Relaxed point defects in MgCd3O4 (Pmn21)

Each is one defect in a periodic cell, named by the atoms that it adds and removes. Nearby atoms may have rearranged, and its site needn't be the most stable one. Unless it was free, the lattice is the bulk crystal's, which may come from another functional.

Mg in place of one O atom (Cd24Mg9O31, charge +4), loosely relaxed in r2SCAN:
64
Lattice="7.0576 6.1193 -5.567 7.0576 -6.1193 -5.567 -7.0576 6.1193 -5.567" pbc="T T T"
O 7.325 5.244 -14.529
Cd 8.911 3.66 -14.214
Cd 5.38 4.277 -13.912
O 10.501 1.114 -12.035
O 3.682 7.136 -12.037
O 8.822 4.416 -11.942
O 7.169 0.837 -11.717
O 1.679 4.247 -11.662
O 5.522 4.301 -11.725
O 3.571 1.054 -11.518
O 1.622 10.18 -11.535
Cd 1.81 7.959 -11.353
Cd 5.547 2.198 -11.32
Cd 1.642 2.16 -11.243
Cd 8.827 2.149 -11.13
Mg -0.01 5.083 -11.109
Cd 3.604 5.146 -11.061
Mg 7.14 5.157 -11.099
Mg 0.073 11.252 -10.959
Mg 3.636 1.098 -9.407
O 0.041 4.896 -9.163
O 7.124 5.142 -9.163
O 7.072 -1.086 -9.139
O 5.244 2.053 -9.075
O -2.142 2.194 -9.109
O 1.908 7.774 -9.136
O 10.661 -0.775 -9.01
O 8.887 2.048 -8.917
O 3.601 5.156 -8.853
O 3.345 -0.76 -8.802
O 1.883 1.742 -8.796
Cd -0.309 1.324 -8.682
O -1.839 8.144 -8.675
Cd 5.226 -1.97 -8.411
Cd 7.005 0.973 -8.4
Mg 10.53 1.082 -8.412
Mg 3.573 7.048 -8.399
Cd 8.919 -1.873 -8.299
Cd 1.852 3.958 -8.329
Cd 5.403 4.066 -8.265
Cd 0.048 6.916 -8.34
Cd 8.788 4.121 -8.208
Cd -1.765 4.173 -8.232
Mg -3.487 7.225 -8.038
Mg 1.729 -0.024 -7.681
O 0.34 0.846 -6.382
O 5.396 -1.879 -6.197
O 6.955 0.825 -6.166
O 1.682 4.12 -6.115
O 7.016 -5.255 -5.999
O -1.553 4.097 -6.04
O 5.505 4.181 -6.01
Cd 5.212 -4.017 -5.763
Cd -1.629 1.931 -5.593
Cd -3.496 4.936 -5.609
Cd 3.557 5.198 -5.647
Mg 0.069 5.108 -5.515
Cd 3.589 -1.255 -5.261
Cd 5.6 2.182 -5.256
Cd 1.533 2.221 -5.186
O -1.882 1.978 -3.385
O 3.505 -0.734 -3.168
O 1.924 2.015 -3.077
Cd -0.039 0.991 -2.668

Mg in place of one O atom (Cd24Mg9O31, charge +3, atomic moments summing to 0.6 μB), relaxed in r2SCAN:
64
Lattice="7.0576 6.1193 -5.567 7.0576 -6.1193 -5.567 -7.0576 6.1193 -5.567" pbc="T T T"
O 7.334 5.229 -14.527
Cd 8.916 3.649 -14.16
Cd 5.383 4.239 -13.946
O 10.504 1.103 -12.035
O 3.668 7.167 -12
O 8.837 4.428 -11.934
O 7.195 0.827 -11.724
O 1.675 4.24 -11.673
O 5.523 4.295 -11.745
O 1.623 10.203 -11.576
O 3.576 1.066 -11.502
Cd 5.567 2.189 -11.313
Cd 1.762 7.992 -11.344
Cd 1.62 2.146 -11.219
Cd 8.847 2.173 -11.122
Mg -0.007 5.089 -11.105
Cd 3.603 5.148 -11.077
Mg 7.139 5.16 -11.111
Mg 0.056 11.22 -10.96
Mg 3.645 1.104 -9.407
O 0.054 4.893 -9.157
O 7.113 5.149 -9.17
O 7.06 -1.066 -9.133
O 5.25 2.063 -9.068
O -2.145 2.177 -9.096
O 1.916 7.773 -9.133
O 10.66 -0.773 -8.988
O 8.878 2.038 -8.906
O 3.605 5.143 -8.862
O 3.349 -0.755 -8.81
O 1.881 1.743 -8.822
Cd -0.319 1.289 -8.657
O -1.849 8.133 -8.68
Cd 5.225 -1.971 -8.398
Cd 6.998 0.978 -8.362
Mg 10.522 1.082 -8.381
Cd 0.031 6.935 -8.365
Mg 3.578 7.038 -8.401
Cd 8.905 -1.897 -8.323
Cd 1.853 3.952 -8.303
Cd 8.808 4.131 -8.251
Cd -1.773 4.168 -8.253
Cd 5.413 4.072 -8.237
Mg -3.489 7.23 -8.013
Mg 1.736 -0.016 -7.69
O 0.345 0.85 -6.385
O 5.38 -1.851 -6.181
O 6.917 0.844 -6.127
O -1.552 4.106 -6.051
O 1.7 4.073 -6.084
O 6.981 -5.27 -5.996
O 5.489 4.123 -5.98
Cd 5.19 -3.98 -5.75
Cd -1.582 1.939 -5.589
Cd -3.497 4.937 -5.61
Cd 3.56 5.193 -5.634
Mg 0.088 5.083 -5.513
Cd 3.62 -0.923 -5.337
Cd 5.295 2.043 -5.348
Cd 1.841 2.08 -5.272
O -1.884 1.98 -3.38
O 3.514 -0.722 -3.153
O 1.928 2.009 -3.076
Cd -0.026 1.009 -2.677

Cd in place of one O atom (Cd25Mg8O31, charge +2), loosely relaxed in r2SCAN:
64
Lattice="7.0576 6.1193 -5.567 7.0576 -6.1193 -5.567 -7.0576 6.1193 -5.567" pbc="T T T"
O 7.196 5.073 -14.825
Cd 5.324 4.192 -14.115
Cd 8.991 4.126 -14
O 3.555 7.238 -11.997
O 3.708 0.968 -11.857
O 10.605 0.952 -11.949
O 5.462 4.418 -11.895
O 1.439 10.081 -11.875
O 8.744 4.155 -11.783
O 1.673 4.105 -11.704
O 6.924 0.772 -11.596
Cd 5.341 2.387 -11.404
Cd 1.824 1.969 -11.156
Cd 8.81 1.997 -11.246
Cd 3.519 5.208 -11.163
Mg 7.14 5.186 -11.213
Cd 1.769 8.063 -11.054
Mg 0.042 4.992 -11.034
Mg 5.479 -0.115 -10.301
O 7.032 5.005 -9.27
O 6.96 -1.026 -9.209
O 3.793 -0.825 -9.197
O 5.294 1.721 -9.18
O 0.1 5.003 -9.066
O 10.547 -0.842 -9.049
O 9.023 1.926 -9.04
O 1.994 1.946 -8.944
O -1.819 1.956 -8.903
O 3.591 5.183 -8.947
O -1.831 8.114 -8.838
O 1.95 8.066 -8.844
Cd 8.818 4.026 -8.531
Cd 0.081 0.975 -8.371
Mg 3.601 0.993 -8.384
Mg 10.64 1.026 -8.392
Cd 5.336 3.92 -8.433
Cd 8.823 -2.016 -8.333
Cd 1.882 4.013 -8.261
Cd -1.741 4.071 -8.324
Cd 0.038 7.066 -8.311
Mg 3.592 7.068 -8.337
Mg -3.47 7.163 -8.286
Cd 5.314 -2.199 -8.208
Cd 7.244 1 -8.234
O 3.6 1.015 -6.433
O 7.131 -5.324 -6.23
O 5.375 4.067 -6.2
O 7.079 0.739 -6.078
O 0.13 0.974 -6.14
O 5.446 -2.037 -6.037
O -1.66 4.306 -6.039
Cd -3.833 4.968 -5.865
Cd 0.593 4.723 -5.805
Cd 3.448 4.993 -5.697
Cd 5.343 -4.208 -5.558
Cd -1.711 2.077 -5.602
Cd 1.914 2.152 -5.626
Mg 7.006 5.045 -5.644
Cd 3.562 -0.994 -5.516
Cd 5.352 1.967 -5.504
O -1.859 1.894 -3.389
O 1.974 1.988 -3.384
O 3.549 -0.84 -3.282
Cd 0.076 0.931 -2.888

Cd in place of one O atom (Cd25Mg8O31, charge +4), loosely relaxed in r2SCAN:
64
Lattice="7.0576 6.1193 -5.567 7.0576 -6.1193 -5.567 -7.0576 6.1193 -5.567" pbc="T T T"
O 7.171 5.136 -14.626
Cd 8.833 3.803 -14.168
Cd 5.284 4.208 -13.943
O 10.549 1.116 -12.013
O 3.648 7.142 -12.026
O 7.172 0.837 -11.751
O 5.503 4.303 -11.758
O 8.836 4.339 -11.814
O 3.587 1.063 -11.57
O 1.673 4.242 -11.633
O 1.589 10.177 -11.576
Cd 5.57 2.205 -11.357
Cd 1.629 2.14 -11.298
Cd 1.8 7.981 -11.295
Cd 8.845 2.092 -11.125
Mg -0.018 5.085 -11.113
Mg 7.117 5.146 -11.105
Cd 3.6 5.155 -11.063
Mg 0.009 11.204 -11.031
Mg 3.669 1.111 -9.521
O 7.094 -1.081 -9.15
O 0.016 4.959 -9.174
O 7.089 5.114 -9.173
O 5.271 2.045 -9.115
O 1.919 7.896 -9.079
O 10.62 -0.767 -9.031
O -2.037 2.134 -9.048
O 3.457 -0.759 -8.9
O 1.936 1.848 -8.906
O 8.917 2.026 -8.923
O 3.577 5.219 -8.864
O -1.877 8.102 -8.741
Cd -0.231 1.139 -8.619
Cd 5.265 -1.991 -8.417
Cd 7.025 0.978 -8.405
Mg 10.56 1.082 -8.403
Cd 1.825 4.018 -8.371
Cd 0.057 6.976 -8.376
Mg 3.567 7.107 -8.38
Cd 8.912 -1.853 -8.255
Cd 5.343 4.062 -8.317
Cd -1.707 4.121 -8.204
Cd 8.744 4.087 -8.235
Mg -3.494 7.196 -8.054
Cd 2.131 0.204 -7.349
O 0.273 0.898 -6.255
O 5.4 -1.905 -6.196
O 6.967 0.82 -6.176
O 1.651 4.132 -6.156
O 5.44 4.14 -6.078
O 7.025 -5.296 -6.036
O -1.567 4.117 -6.017
Cd 5.261 -4.047 -5.7
Cd -3.535 4.934 -5.69
Cd 3.531 5.194 -5.667
Cd -1.688 1.962 -5.575
Mg 0.053 5.125 -5.524
Cd 5.566 2.157 -5.314
Cd 3.642 -1.35 -5.151
Cd 1.48 2.324 -5.094
O -1.873 1.981 -3.377
O 3.511 -0.795 -3.087
O 1.91 2.012 -3.027
Cd -0.06 0.955 -2.687

Cd in place of one O atom (Cd25Mg8O31, charge +3, atomic moments summing to 0.7 μB), relaxed in r2SCAN:
64
Lattice="7.0576 6.1193 -5.567 7.0576 -6.1193 -5.567 -7.0576 6.1193 -5.567" pbc="T T T"
O 7.186 5.058 -14.824
Cd 5.326 4.185 -14.095
Cd 8.997 4.132 -14.007
O 10.576 1.005 -11.961
O 3.548 7.232 -11.994
O 5.458 4.409 -11.885
O 1.448 10.082 -11.885
O 3.718 0.947 -11.844
O 8.746 4.191 -11.794
O 6.944 0.772 -11.608
O 1.684 4.092 -11.648
Cd 5.335 2.379 -11.405
Cd 1.829 1.935 -11.167
Cd 8.783 2.046 -11.24
Cd 3.533 5.217 -11.162
Mg 7.128 5.187 -11.217
Cd 1.76 8.065 -11.066
Mg 0.039 4.998 -11.027
Mg 5.484 -0.118 -10.303
O 7.038 5.021 -9.276
O 6.989 -1.037 -9.232
O 3.807 -0.828 -9.199
O 5.3 1.714 -9.187
O 10.531 -0.849 -9.033
O 9.015 1.932 -9.044
O 0.073 5.023 -9.041
O 1.984 1.917 -8.932
O -1.837 1.957 -8.911
O 3.616 5.196 -8.921
O 1.943 8.078 -8.862
O -1.848 8.12 -8.835
Cd 1.885 4.007 -8.47
Cd 8.82 4.033 -8.535
Cd 0.053 0.961 -8.398
Mg 3.612 0.987 -8.384
Mg 10.625 1.034 -8.386
Cd 5.363 3.905 -8.449
Cd 8.81 -2.011 -8.288
Cd -1.771 4.066 -8.325
Cd 0.035 7.104 -8.317
Mg 3.579 7.093 -8.347
Mg -3.467 7.156 -8.269
Cd 5.325 -2.195 -8.218
Cd 7.247 0.998 -8.238
O 3.621 1.021 -6.433
O 7.11 -5.329 -6.2
O 0.088 0.98 -6.168
O 5.388 4.052 -6.217
O 5.456 -2.031 -6.051
O 7.079 0.732 -6.086
O -1.64 4.3 -6.049
Cd -3.824 4.947 -5.851
Cd 0.582 4.742 -5.829
Cd 3.589 5.108 -5.652
Cd 5.339 -4.181 -5.556
Cd -1.739 2.086 -5.593
Mg 7.019 5.029 -5.641
Cd 3.58 -1.009 -5.526
Cd 1.902 1.953 -5.533
Cd 5.37 1.965 -5.493
O -1.86 1.9 -3.386
O 3.543 -0.83 -3.302
O 1.956 1.99 -3.335
Cd 0.041 0.918 -2.846

One interstitial O atom (Cd60Mg20O81, charge -2), relaxed in r2SCAN:
161
Lattice="-14.1152 0 0 -7.0576 -6.1193 11.134 -7.0576 12.2385 5.567" pbc="T T T"
O -14.076 -1.047 1.941
O -7.1 -1.049 1.937
O -3.534 -0.859 2.095
O -10.589 -0.787 2.204
O -16.005 1.933 2.178
O -5.17 1.928 2.174
O -12.198 2.044 2.213
O -8.976 2.044 2.216
Cd -14.079 1.001 2.719
Cd -7.095 1 2.72
Mg -3.528 0.989 2.708
Mg -10.588 1.087 2.804
Cd -15.932 4.037 2.767
Cd -5.242 4.028 2.77
Cd -12.296 4.2 2.766
Cd -8.877 4.201 2.77
O -17.645 1.02 4.659
O -17.65 7.179 4.742
O -10.629 7.192 4.716
O -10.592 1.077 4.757
O -15.724 -1.97 4.88
O -5.447 -1.962 4.904
O -14.087 0.823 4.928
O -7.094 0.822 4.93
O -12.472 -1.992 5.022
O -8.701 -1.992 5.016
O -15.763 4.117 4.973
O -5.416 4.103 4.972
O -12.493 4.163 4.985
O -8.688 4.168 4.988
O -19.524 10.285 4.983
O -15.771 10.286 4.982
O -12.507 10.311 4.956
O -8.681 10.32 4.976
O -14.244 6.909 5.119
O -6.919 6.892 5.133
Cd -8.748 8.131 5.299
Cd -17.636 -1.029 5.447
Cd -12.443 8.156 5.389
Cd -10.595 11.308 5.39
Mg -14.119 -1.038 5.537
Cd -10.586 -0.971 5.542
Mg -7.06 -1.037 5.545
Cd -15.871 1.982 5.492
Cd -5.305 1.97 5.501
Cd -17.651 5.131 5.532
Cd -10.592 5.19 5.522
Mg -14.127 11.216 5.546
Cd -17.648 11.296 5.543
Cd -12.381 2.049 5.565
Cd -8.802 2.051 5.561
Mg -14.145 5.036 5.614
Mg -7.029 5.023 5.623
Cd -19.372 8.194 5.639
Cd -15.928 8.193 5.631
Mg -7.053 11.215 5.55
O -14.159 -0.99 7.492
O -7.026 -0.993 7.497
O -14.132 5.008 7.553
O -7.043 4.994 7.563
O -8.944 8.064 7.618
O -16.009 -4.143 7.738
O -5.165 -4.142 7.74
O -17.644 -0.85 7.658
O -19.255 1.956 7.692
O -16.035 1.957 7.683
O -17.648 5.282 7.726
O -10.591 5.29 7.743
O -12.245 8.075 7.674
O -12.247 -4.053 7.777
O -8.931 -4.057 7.785
O -10.588 -0.779 7.754
O -12.244 1.973 7.789
O -8.939 1.975 7.781
O -19.248 8.092 7.86
O -16.047 8.092 7.851
Cd -21.194 7.082 8.248
Cd -12.343 10.19 8.226
Cd -8.838 10.171 8.192
Cd -19.388 -2.016 8.305
Cd -15.905 -2.02 8.308
Cd -12.369 -1.938 8.297
Cd -8.812 -1.941 8.311
Mg -17.643 1.015 8.301
Cd -14.114 7.08 8.278
Mg -10.586 7.186 8.259
Cd -14.172 1.033 8.377
Cd -7.011 1.035 8.373
Mg -10.589 1.077 8.361
Cd -19.354 4.049 8.382
Cd -15.934 4.052 8.368
Cd -12.33 4.104 8.358
Cd -8.853 4.103 8.361
Mg -17.647 7.1 8.44
Cd -19.384 10.223 8.369
Cd -15.91 10.222 8.364
O -17.637 1.014 10.22
O -10.583 7.224 10.231
O -17.645 -5.022 10.301
O -10.585 1.104 10.31
O -10.592 -4.915 10.366
O -17.642 7.032 10.392
O -14.145 -5.263 10.541
O -7.033 -5.263 10.542
O -19.551 -1.953 10.521
O -15.736 -1.954 10.521
O -12.492 -1.894 10.521
O -8.683 -1.899 10.532
O -19.608 4.137 10.53
O -15.66 4.138 10.511
O -21.186 6.96 10.493
O -14.104 6.966 10.514
O -21.112 0.875 10.578
O -14.18 0.881 10.592
O -22.837 4.181 10.576
O -12.446 4.186 10.574
Cd -19.417 -4.05 11.13
Cd -15.876 -4.05 11.133
Cd -12.421 -4.017 11.097
Cd -8.76 -4.024 11.099
Mg -21.156 -0.999 11.138
Cd -17.644 -0.954 11.074
Mg -14.131 -1.001 11.138
Cd -10.588 -0.941 11.103
Cd -22.885 2.051 11.114
Cd -12.393 2.057 11.108
Mg -21.181 5.096 11.119
Mg -14.101 5.098 11.125
Cd -10.583 5.21 11.127
Cd -19.407 8.09 11.111
Cd -15.888 8.098 11.122
Cd -22.912 8.167 11.078
Cd -12.368 8.167 11.079
Cd -19.334 2.033 11.319
Cd -15.932 2.036 11.324
Cd -17.631 4.954 11.291
O -17.6 2.937 12.456
O -21.215 -1.141 13.077
O -14.072 -1.144 13.076
O -21.149 5.078 13.079
O -14.142 5.076 13.083
O -10.59 -0.824 13.329
O -17.642 -0.698 13.277
O -23.134 2.001 13.313
O -12.157 1.999 13.307
O -24.705 5.309 13.349
O -17.656 5.485 13.523
O -19.591 1.828 13.665
Mg -17.651 1.268 13.844
O -15.706 1.827 13.836
Cd -19.314 4.028 13.813
Cd -15.975 4.039 13.828
Mg -24.702 1.049 13.928
Cd -22.925 4.105 13.884
Cd -12.366 4.101 13.887
Cd -21.155 7.102 13.882
Cd -14.133 7.103 13.883
Mg -24.703 7.181 13.916
Cd -21.416 0.841 14.019
Cd -13.86 0.831 14.021
Mg -17.649 7.324 13.978

One Cd vacancy (Cd59Mg20O80, charge -2), relaxed in r2SCAN:
159
Lattice="-14.1152 0 0 -7.0576 -6.1193 11.134 -7.0576 12.2385 5.567" pbc="T T T"
O -14.09 -1.031 1.956
O -7.084 -1.032 1.956
O -10.587 -0.823 2.162
O -3.529 -0.829 2.196
O -16.007 1.965 2.216
O -12.193 2 2.178
O -8.979 2.001 2.178
O -5.165 1.965 2.216
Cd -14.075 1.026 2.766
Mg -10.586 1.046 2.772
Cd -7.097 1.025 2.765
Mg -3.528 1.039 2.794
Cd -15.867 4.099 2.772
Cd -5.306 4.098 2.772
Cd -12.266 4.155 2.873
Cd -8.906 4.154 2.875
O -10.586 7.383 4.629
O -10.587 0.996 4.72
O -17.644 1.064 4.746
O -17.644 7.225 4.728
O -19.532 10.291 4.927
O -15.756 10.291 4.927
O -15.731 -1.955 4.969
O -12.476 -1.994 4.991
O -8.694 -1.994 4.992
O -5.439 -1.956 4.968
O -14.107 0.804 4.97
O -7.067 0.803 4.969
O -12.685 4.043 4.957
O -8.486 4.043 4.959
O -15.809 4.161 4.987
O -5.361 4.16 4.987
O -14.161 6.95 4.967
O -7.013 6.949 4.966
O -12.512 10.238 5.028
O -8.66 10.239 5.027
Cd -17.643 -0.992 5.502
Cd -15.833 2.036 5.512
Cd -12.328 2.046 5.534
Cd -8.847 2.045 5.534
Cd -5.342 2.036 5.513
Cd -19.426 8.185 5.542
Cd -15.862 8.185 5.542
Cd -10.586 11.176 5.539
Cd -17.644 11.262 5.515
Mg -14.101 -1.045 5.56
Cd -10.585 -1.005 5.567
Mg -7.068 -1.046 5.56
Mg -14.159 5.076 5.561
Mg -7.011 5.076 5.56
Cd -17.643 5.193 5.554
Cd -12.341 8.041 5.567
Cd -8.832 8.041 5.567
Mg -14.129 11.195 5.569
Mg -7.043 11.196 5.569
O -14.1 -1.082 7.509
O -7.071 -1.082 7.509
O -14.154 5.07 7.517
O -7.017 5.071 7.516
O -17.644 -0.84 7.729
O -19.28 1.959 7.74
O -16.009 1.959 7.74
O -15.989 -4.166 7.777
O -12.208 -4.172 7.791
O -8.965 -4.172 7.791
O -5.183 -4.166 7.778
O -10.586 -0.855 7.78
O -12.212 1.932 7.767
O -8.962 1.932 7.766
O -17.644 5.308 7.773
O -19.27 8.102 7.771
O -16.018 8.102 7.772
O -12.231 8.09 7.798
O -8.941 8.091 7.798
Cd -12.338 4.083 8.222
Cd -8.833 4.083 8.22
Cd -19.393 -2.039 8.301
Cd -15.893 -2.038 8.3
Mg -17.644 1.034 8.307
Cd -14.112 0.973 8.295
Cd -7.062 0.973 8.295
Cd -19.378 4.077 8.324
Cd -15.909 4.076 8.324
Cd -21.168 7.094 8.329
Cd -14.12 7.093 8.329
Cd -19.385 10.22 8.34
Cd -15.904 10.221 8.34
Cd -12.355 10.219 8.308
Cd -8.819 10.22 8.308
Cd -12.339 -2.048 8.353
Cd -8.832 -2.048 8.354
Mg -10.587 1.021 8.364
O -10.586 5.283 8.354
Mg -17.644 7.168 8.366
Mg -10.586 7.197 8.424
O -17.643 -5.073 10.243
O -10.586 -5.108 10.333
O -10.587 1.028 10.315
O -17.644 1.058 10.253
O -17.644 7.162 10.319
O -10.587 7.333 10.381
O -14.124 -5.294 10.547
O -7.049 -5.293 10.547
O -19.547 -1.981 10.507
O -15.741 -1.981 10.505
O -21.18 0.791 10.507
O -14.11 0.791 10.507
O -22.743 4.114 10.521
O -19.519 4.142 10.536
O -15.769 4.143 10.537
O -12.544 4.114 10.523
O -12.483 -1.999 10.568
O -8.69 -1.998 10.568
O -21.152 6.93 10.55
O -14.137 6.929 10.551
Cd -10.586 5.147 10.843
Cd -17.644 -0.994 11.046
Cd -19.402 -4.089 11.109
Cd -15.884 -4.088 11.109
Cd -12.364 -4.123 11.133
Cd -8.809 -4.122 11.133
Mg -21.164 -1.062 11.135
Mg -14.124 -1.062 11.135
Cd -10.587 -1.001 11.127
Cd -22.916 2.028 11.09
Cd -19.438 2.008 11.065
Cd -15.852 2.008 11.065
Cd -12.373 2.027 11.09
Mg -21.154 5.054 11.134
Cd -17.645 5.117 11.142
Mg -14.134 5.054 11.135
Cd -19.417 8.13 11.138
Cd -15.872 8.13 11.138
Cd -22.871 8.166 11.129
Cd -12.418 8.166 11.13
O -21.15 -1.07 13.078
O -14.138 -1.07 13.077
O -21.143 5.035 13.092
O -14.146 5.035 13.092
O -17.643 -0.803 13.228
O -24.702 5.293 13.158
O -10.587 -0.838 13.336
O -23.069 1.959 13.318
O -19.294 1.953 13.262
O -15.994 1.954 13.262
O -12.219 1.958 13.318
O -17.645 5.256 13.358
Cd -22.986 4.099 13.82
Cd -12.303 4.099 13.82
Mg -24.701 7.131 13.849
Mg -24.702 1.039 13.91
Cd -21.169 0.969 13.883
Mg -17.644 1.046 13.881
Cd -14.12 0.968 13.883
Cd -21.166 7.067 13.902
Mg -17.644 7.122 13.95
Cd -14.123 7.067 13.902
Cd -19.392 4.03 13.953
Cd -15.898 4.031 13.953
